Relaxed crystal structures

MoSe4 (P4/mmm), relaxed in r2SCAN+rVV10:
{"group": "P4/mmm", "cell": {"a": 3.081, "c": 11.399}, "sites": [["Mo", "1a", 0, 0, 0], ["Se", "2g", 0, 0, 0.4028], ["Se", "2h", 0.5, 0.5, 0.1349]]}

MoSe4 (Cccm), relaxed in r2SCAN+rVV10:
{"group": "Cccm", "cell": {"a": 12.81, "b": 5.81, "c": 6.278}, "sites": [["Mo", "4a", 0, 0, 0.25], ["Se", "8l", 0.0764, 0.3148, 0], ["Se", "8l", 0.1585, -0.0753, 0]]}

MoSe4 (P21), relaxed in r2SCAN+rVV10:
{"group": "P2_1", "cell": {"a": 9.879, "b": 5.697, "c": 14.472, "beta": 95.96}, "sites": [["Mo", "2a", 0.0829, 0.0016, -0.0001], ["Mo", "2a", 0.4168, 0.0014, 0.0003], ["Mo", "2a", 0.7503, 0, 0.001], ["Se", "2a", 0.1012, 0.3347, 0.1155], ["Se", "2a", 0.4341, 0.3353, 0.1151], ["Se", "2a", 0.7676, 0.3361, 0.1155], ["Se", "2a", 0.0648, 0.3342, 0.884], ["Se", "2a", 0.3994, 0.3339, 0.8836], ["Se", "2a", 0.7333, 0.332, 0.8856], ["Se", "2a", 0.0105, 0.2661, 0.3984], ["Se", "2a", 0.187, -0.0133, 0.435], ["Se", "2a", 0.3422, 0.0789, 0.3265], ["Se", "2a", 0.5244, 0.2891, 0.4035], ["Se", "2a", 0.6803, -0.0236, 0.4435], ["Se", "2a", 0.836, 0.0179, 0.333]]}

MoSe4 (P1), relaxed in r2SCAN+rVV10:
{"group": "P1", "cell": {"a": 9.895, "b": 5.693, "c": 27.305, "alpha": 91.83, "beta": 91.94, "gamma": 90}, "sites": [["Mo", "1a", 0.0833, 0, 0], ["Mo", "1a", 0.417, -0.0007, 0.0004], ["Mo", "1a", 0.7501, 0.0002, 0.0006], ["Mo", "1a", 0.2499, 0.4978, -0.0001], ["Mo", "1a", 0.5836, 0.5001, 0.0002], ["Mo", "1a", 0.9171, 0.4996, 0], ["Mo", "1a", 0.0612, 0.2967, 0.7595], ["Mo", "1a", 0.3941, 0.2954, 0.7596], ["Mo", "1a", 0.728, 0.2946, 0.76], ["Mo", "1a", 0.2274, 0.7957, 0.7593], ["Mo", "1a", 0.5611, 0.7956, 0.7596], ["Mo", "1a", 0.8941, 0.7963, 0.7595], ["Se", "1a", 0.0891, 0.3422, 0.0611], ["Se", "1a", 0.4226, 0.3427, 0.0611], ["Se", "1a", 0.7561, 0.3445, 0.0611], ["Se", "1a", 0.255, 0.8398, 0.0606], ["Se", "1a", 0.5891, 0.8425, 0.0616], ["Se", "1a", 0.9232, 0.8424, 0.0611], ["Se", "1a", 0.0776, 0.3234, 0.9389], ["Se", "1a", 0.4116, 0.3229, 0.9392], ["Se", "1a", 0.7443, 0.3237, 0.9393], ["Se", "1a", 0.2447, 0.8234, 0.9392], ["Se", "1a", 0.578, 0.8243, 0.9395], ["Se", "1a", 0.9106, 0.8244, 0.9393], ["Se", "1a", 0.0669, 0.9721, 0.8203], ["Se", "1a", 0.3997, 0.9711, 0.8204], ["Se", "1a", 0.7333, 0.9705, 0.8208], ["Se", "1a", 0.2334, 0.4722, 0.8204], ["Se", "1a", 0.5664, 0.4712, 0.8206], ["Se", "1a", 0.9005, 0.4721, 0.8206], ["Se", "1a", 0.0549, 0.9548, 0.6986], ["Se", "1a", 0.3887, 0.9528, 0.6985], ["Se", "1a", 0.7218, 0.9529, 0.6986], ["Se", "1a", 0.2222, 0.4528, 0.6982], ["Se", "1a", 0.5564, 0.4509, 0.6993], ["Se", "1a", 0.8878, 0.4527, 0.6988], ["Se", "1a", 0.9693, 0.3004, 0.2053], ["Se", "1a", 0.4814, 0.3295, 0.2115], ["Se", "1a", 0.1416, 0.0315, 0.2298], ["Se", "1a", 0.6344, 0.0279, 0.2356], ["Se", "1a", 0.3098, 0.1003, 0.1726], ["Se", "1a", 0.7995, 0.0392, 0.1759], ["Se", "1a", 0.928, 0.8268, 0.3177], ["Se", "1a", 0.4249, 0.8227, 0.3203], ["Se", "1a", 0.0896, 0.563, 0.3511], ["Se", "1a", 0.5927, 0.5648, 0.3513], ["Se", "1a", 0.2616, 0.5345, 0.2938], ["Se", "1a", 0.7625, 0.5421, 0.2926], ["Se", "1a", 0.884, 0.3465, 0.4421], ["Se", "1a", 0.3867, 0.3405, 0.4394], ["Se", "1a", 0.0491, 0.0691, 0.4673], ["Se", "1a", 0.5504, 0.0614, 0.466], ["Se", "1a", 0.2189, 0.0726, 0.4086], ["Se", "1a", 0.7223, 0.0727, 0.4087], ["Se", "1a", 0.8428, 0.854, 0.5552], ["Se", "1a", 0.3306, 0.8809, 0.5482], ["Se", "1a", 0.0134, 0.6023, 0.5841], ["Se", "1a", 0.5015, 0.662, 0.5871], ["Se", "1a", 0.1775, 0.5727, 0.5239], ["Se", "1a", 0.6708, 0.578, 0.5301]]}

Se (R-3), relaxed in r2SCAN+rVV10:
{"group": "R-3", "cell": {"a": 11.251, "c": 4.463}, "sites": [["Se", "18f", 0.1644, 0.2047, 0.1206]]}

MoSe4 (P1), relaxed in r2SCAN+rVV10:
{"group": "P1", "cell": {"a": 6.633, "b": 6.679, "c": 37.43, "alpha": 87.16, "beta": 93.9, "gamma": 120.64}, "sites": [["Mo", "1a", 0.0833, 0.4167, 0], ["Mo", "1a", 0.5833, 0.4167, 0], ["Mo", "1a", 0.0833, 0.9167, 0], ["Mo", "1a", 0.5833, 0.9167, 0], ["Mo", "1a", 0.4728, 0.0642, 0.1749], ["Mo", "1a", 0.9728, 0.0638, 0.1751], ["Mo", "1a", 0.4728, 0.5629, 0.1752], ["Mo", "1a", 0.9731, 0.5639, 0.1751], ["Mo", "1a", 0.3594, 0.1036, 0.8249], ["Mo", "1a", 0.8587, 0.1036, 0.8248], ["Mo", "1a", 0.3579, 0.6023, 0.8249], ["Mo", "1a", 0.8586, 0.6032, 0.8251], ["Se", "1a", 0.4319, 0.0785, 0.0443], ["Se", "1a", 0.9319, 0.0785, 0.0443], ["Se", "1a", 0.4319, 0.5784, 0.0443], ["Se", "1a", 0.9319, 0.5784, 0.0443], ["Se", "1a", 0.4031, 0.0884, 0.9557], ["Se", "1a", 0.903, 0.0884, 0.9557], ["Se", "1a", 0.4031, 0.5884, 0.9557], ["Se", "1a", 0.9031, 0.5884, 0.9557], ["Se", "1a", 0.1244, 0.402, 0.1309], ["Se", "1a", 0.6248, 0.4026, 0.1307], ["Se", "1a", 0.1238, 0.902, 0.1308], ["Se", "1a", 0.6241, 0.9013, 0.1308], ["Se", "1a", 0.1527, 0.3915, 0.2195], ["Se", "1a", 0.6537, 0.3911, 0.2194], ["Se", "1a", 0.154, 0.8933, 0.2193], ["Se", "1a", 0.6522, 0.8925, 0.2191], ["Se", "1a", 0.0385, 0.4309, 0.8693], ["Se", "1a", 0.5387, 0.4313, 0.8693], ["Se", "1a", 0.0393, 0.9324, 0.8692], ["Se", "1a", 0.5391, 0.9312, 0.8691], ["Se", "1a", 0.0091, 0.4426, 0.7806], ["Se", "1a", 0.5111, 0.442, 0.7806], ["Se", "1a", 0.011, 0.941, 0.7808], ["Se", "1a", 0.509, 0.94, 0.7807], ["Se", "1a", -0.0885, -0.0726, 0.3157], ["Se", "1a", 0.6653, 0.1926, 0.3407], ["Se", "1a", 0.4279, 0.359, 0.3476], ["Se", "1a", 0.1421, 0.7516, 0.3106], ["Se", "1a", 0.0361, 0.5026, 0.3616], ["Se", "1a", 0.5368, 0.6141, 0.2978], ["Se", "1a", -0.0611, 0.164, 0.4326], ["Se", "1a", 0.6942, 0.4333, 0.4539], ["Se", "1a", 0.4555, 0.5975, 0.4615], ["Se", "1a", 0.1775, 0.0003, 0.4248], ["Se", "1a", 0.0669, 0.7405, 0.4747], ["Se", "1a", 0.5672, 0.8569, 0.4117], ["Se", "1a", -0.0277, 0.4071, 0.5456], ["Se", "1a", 0.7278, 0.6766, 0.5669], ["Se", "1a", 0.4891, 0.8401, 0.5747], ["Se", "1a", 0.2112, 0.2432, 0.538], ["Se", "1a", 0.0997, -0.0163, 0.5878], ["Se", "1a", 0.5996, 0.1001, 0.5249], ["Se", "1a", 0.0022, 0.6482, 0.6587], ["Se", "1a", 0.7566, 0.9136, 0.684], ["Se", "1a", 0.5254, 0.0891, 0.6888], ["Se", "1a", 0.24, 0.4819, 0.652], ["Se", "1a", 0.1308, 0.2276, 0.702], ["Se", "1a", 0.6315, 0.3377, 0.6378]]}

MoSe4 (P1), relaxed in r2SCAN+rVV10:
{"group": "P1", "cell": {"a": 5.756, "b": 5.751, "c": 62.311, "alpha": 90.67, "beta": 86.91, "gamma": 119.26}, "sites": [["Mo", "1a", 0.3333, 0, 0], ["Mo", "1a", 0.6666, 0.6667, 0], ["Mo", "1a", 0, 0.3333, 0], ["Mo", "1a", 0.254, -0.0296, 0.1056], ["Mo", "1a", 0.5873, 0.6371, 0.1056], ["Mo", "1a", 0.9206, 0.3038, 0.1056], ["Mo", "1a", 0.0728, 0.0231, 0.8952], ["Mo", "1a", 0.4062, 0.6897, 0.8952], ["Mo", "1a", 0.7395, 0.3564, 0.8952], ["Mo", "1a", 0.5138, -0.0528, 0.2104], ["Mo", "1a", 0.8485, 0.6148, 0.2104], ["Mo", "1a", 0.181, 0.2802, 0.2106], ["Mo", "1a", 0.4761, 0.0435, 0.7904], ["Mo", "1a", 0.8115, 0.7112, 0.7904], ["Mo", "1a", 0.1437, 0.3773, 0.7904], ["Se", "1a", -0.019, -0.0065, 0.0265], ["Se", "1a", 0.3143, 0.6602, 0.0265], ["Se", "1a", 0.6476, 0.3269, 0.0265], ["Se", "1a", 0.0173, 0.0046, 0.9735], ["Se", "1a", 0.3506, 0.6713, 0.9735], ["Se", "1a", 0.684, 0.338, 0.9735], ["Se", "1a", 0.6063, -0.0231, 0.0792], ["Se", "1a", 0.9396, 0.6436, 0.0792], ["Se", "1a", 0.273, 0.3102, 0.0792], ["Se", "1a", 0.57, -0.0342, 0.1321], ["Se", "1a", 0.9033, 0.6325, 0.1321], ["Se", "1a", 0.2366, 0.2991, 0.1321], ["Se", "1a", 0.3889, 0.0184, 0.9217], ["Se", "1a", 0.7222, 0.6851, 0.9217], ["Se", "1a", 0.0555, 0.3518, 0.9217], ["Se", "1a", 0.4252, 0.0295, 0.8687], ["Se", "1a", 0.7585, 0.6962, 0.8687], ["Se", "1a", 0.0918, 0.3629, 0.8687], ["Se", "1a", 0.1986, -0.0473, 0.184], ["Se", "1a", 0.5311, 0.6182, 0.184], ["Se", "1a", 0.8655, 0.2851, 0.184], ["Se", "1a", 0.1619, -0.0601, 0.2371], ["Se", "1a", 0.4968, 0.6083, 0.2369], ["Se", "1a", 0.8275, 0.2745, 0.2369], ["Se", "1a", 0.1248, 0.0378, 0.8169], ["Se", "1a", 0.4584, 0.7041, 0.8168], ["Se", "1a", 0.791, 0.3705, 0.8169], ["Se", "1a", 0.1613, 0.0502, 0.7638], ["Se", "1a", 0.4958, 0.715, 0.7639], ["Se", "1a", 0.8262, 0.3807, 0.764], ["Se", "1a", 0.7435, 0.8771, 0.2904], ["Se", "1a", 0.6165, -0.0872, 0.3264], ["Se", "1a", 0.2673, 0.3062, 0.3408], ["Se", "1a", 0.0971, 0.3203, 0.2855], ["Se", "1a", 0.9242, 0.8587, 0.3463], ["Se", "1a", 0.4025, 0.2642, 0.3051], ["Se", "1a", 0.3251, 0.8212, 0.3832], ["Se", "1a", 0.1921, 0.8667, 0.4188], ["Se", "1a", 0.5, 0.8152, 0.4389], ["Se", "1a", 0.6678, 0.2694, 0.3773], ["Se", "1a", 0.8424, 0.2633, 0.4331], ["Se", "1a", -0.0244, 1.2178, 0.3975], ["Se", "1a", 0.2402, 0.2237, 0.4696], ["Se", "1a", 1.0728, 0.7702, 0.5312], ["Se", "1a", 0.7649, 0.8215, 0.5111], ["Se", "1a", 0.5482, 0.1724, 0.4898], ["Se", "1a", 0.4152, 0.2184, 0.5253], ["Se", "1a", 0.8979, 0.7755, 0.4755], ["Se", "1a", 0.8131, 0.1788, 0.5619], ["Se", "1a", 0.6454, 0.7247, 0.6235], ["Se", "1a", 0.3375, 0.7762, 0.6034], ["Se", "1a", 0.121, 0.1273, 0.5821], ["Se", "1a", 0.9881, 0.1729, 0.6176], ["Se", "1a", 0.4707, 0.7306, 0.5678], ["Se", "1a", 0.3886, 1.1353, 0.6544], ["Se", "1a", 0.2178, 0.6769, 0.7155], ["Se", "1a", 0.9112, 0.7306, 0.6957], ["Se", "1a", 0.6964, 1.0819, 0.6744], ["Se", "1a", 0.5698, 1.1209, 0.7103], ["Se", "1a", 0.0458, 0.6878, 0.6601]]}

MoSe4 (P-1), relaxed in r2SCAN+rVV10:
{"group": "P-1", "cell": {"a": 8.751, "b": 6.611, "c": 25.766, "alpha": 90.49, "beta": 93.5, "gamma": 78.87}, "sites": [["Mo", "2i", 0.1347, 0.4702, 0.1273], ["Mo", "2i", 0.1338, 0.9693, 0.1267], ["Mo", "2i", 0.4676, 0.6373, 0.1277], ["Mo", "2i", 0.4675, 0.1366, 0.1275], ["Mo", "2i", 0.8005, 0.8049, 0.1273], ["Mo", "2i", 0.8012, 0.3046, 0.1275], ["Se", "2i", 0.8994, 0.0276, 0.0627], ["Se", "2i", 0.9004, 0.5273, 0.0629], ["Se", "2i", 0.234, 0.1929, 0.0627], ["Se", "2i", 0.2345, 0.6919, 0.0627], ["Se", "2i", 0.567, 0.3602, 0.0632], ["Se", "2i", 0.5666, 0.8599, 0.0631], ["Se", "2i", 0.9244, 0.0253, 0.1916], ["Se", "2i", 0.9244, 0.5271, 0.1915], ["Se", "2i", 0.2555, 0.1889, 0.1912], ["Se", "2i", 0.2565, 0.6922, 0.1919], ["Se", "2i", 0.5908, 0.358, 0.1919], ["Se", "2i", 0.5908, 0.8585, 0.1923], ["Se", "2i", 0.976, 0.9441, 0.4165], ["Se", "2i", 0.7398, 0.5431, 0.3633], ["Se", "2i", 0.8949, 0.3109, 0.3101], ["Se", "2i", 0.8214, 0.1837, 0.4704], ["Se", "2i", 0.8844, 0.5008, 0.444], ["Se", "2i", 0.8372, -0.0089, 0.3345], ["Se", "2i", 0.4765, 0.9599, 0.4143], ["Se", "2i", 0.2396, 0.5634, 0.3637], ["Se", "2i", 0.4002, 0.3385, 0.3111], ["Se", "2i", 0.3219, 0.1934, 0.4692], ["Se", "2i", 0.3836, 0.5135, 0.4449], ["Se", "2i", 0.3405, 0.015, 0.332]]}

MoSe4 (P21), relaxed in r2SCAN+rVV10:
{"group": "P2_1", "cell": {"a": 5.722, "b": 6.599, "c": 26.664, "beta": 93.41}, "sites": [["Mo", "2a", 0.1323, 0.0001, 0.3767], ["Mo", "2a", 0.1324, 0.5, 0.3766], ["Mo", "2a", 0.3676, 0.2503, 0.6227], ["Mo", "2a", 0.3676, 0.7494, 0.623], ["Se", "2a", 0.0234, 0.1543, 0.8105], ["Se", "2a", 0.1363, 0.2335, 0.0722], ["Se", "2a", 0.1374, 0.8033, 0.806], ["Se", "2a", 0.1844, 0.1634, 0.1607], ["Se", "2a", 0.1828, 0.5001, 0.5607], ["Se", "2a", 0.183, 0.9995, 0.5607], ["Se", "2a", 0.219, 0.4991, 0.6855], ["Se", "2a", 0.2202, 1.0003, 0.685], ["Se", "2a", 0.2304, 0.2852, 0.9479], ["Se", "2a", 0.2439, 0.649, 0.9514], ["Se", "2a", 0.283, 0.2499, 0.3142], ["Se", "2a", 0.2835, 0.7504, 0.3146], ["Se", "2a", 0.316, 0.25, 0.4391], ["Se", "2a", 0.3155, 0.75, 0.4392], ["Se", "2a", 0.3901, 0.2949, 0.8161], ["Se", "2a", 0.4629, 0.706, 0.1001]]}

MoSe4 (P21), relaxed in r2SCAN+rVV10:
{"group": "P2_1", "cell": {"a": 5.715, "b": 6.602, "c": 52.729, "beta": 91.99}, "sites": [["Mo", "2a", 0.1069, -0.0001, 0.3133], ["Mo", "2a", 0.1073, 0.4997, 0.3133], ["Mo", "2a", 0.6071, 0.2494, 0.3136], ["Mo", "2a", 0.6068, 0.7507, 0.3136], ["Mo", "2a", 0.3135, 0.25, 0.4378], ["Mo", "2a", 0.3135, 0.75, 0.4378], ["Mo", "2a", 0.8135, 0, 0.4378], ["Mo", "2a", 0.8135, 0.5, 0.4378], ["Se", "2a", 0.2654, 0.2496, 0.2819], ["Se", "2a", 0.2651, 0.75, 0.2819], ["Se", "2a", 0.7626, -0.0002, 0.2819], ["Se", "2a", 0.7613, 0.5004, 0.2823], ["Se", "2a", 0.2831, 0.2498, 0.3449], ["Se", "2a", 0.2828, 0.75, 0.3449], ["Se", "2a", 0.7847, 0.0001, 0.345], ["Se", "2a", 0.7843, 0.5, 0.345], ["Se", "2a", 0.1369, 0, 0.4063], ["Se", "2a", 0.1369, 0.5, 0.4063], ["Se", "2a", 0.6368, 0.25, 0.4063], ["Se", "2a", 0.6368, 0.75, 0.4063], ["Se", "2a", 0.1569, 0, 0.4693], ["Se", "2a", 0.1569, 0.5, 0.4693], ["Se", "2a", 0.657, 0.25, 0.4693], ["Se", "2a", 0.657, 0.75, 0.4693], ["Se", "2a", 0.292, 0.092, 0.0239], ["Se", "2a", 0.9551, 0.6834, 0.2185], ["Se", "2a", -0.0585, 0.9704, 0.0384], ["Se", "2a", 0.8717, 0.33, 0.2232], ["Se", "2a", 0.2304, 0.4496, 0.0258], ["Se", "2a", 0.5821, 0.8098, 0.2133], ["Se", "2a", 0.5179, 0.4403, 0.0896], ["Se", "2a", 0.7508, 0.8239, 0.1461], ["Se", "2a", 0.1607, 0.5743, 0.1], ["Se", "2a", 0.6838, 0.1822, 0.1483], ["Se", "2a", 0.0572, 0.3053, 0.1567], ["Se", "2a", 1.2565, 0.9273, 0.1023], ["Se", "2a", 0.1605, 0.1977, 0.1986], ["Se", "2a", 0.5705, 0.5494, 0.0471], ["Se", "2a", 0.4546, 0.7137, 0.1712], ["Se", "2a", 0.925, 0.058, 0.0819]]}
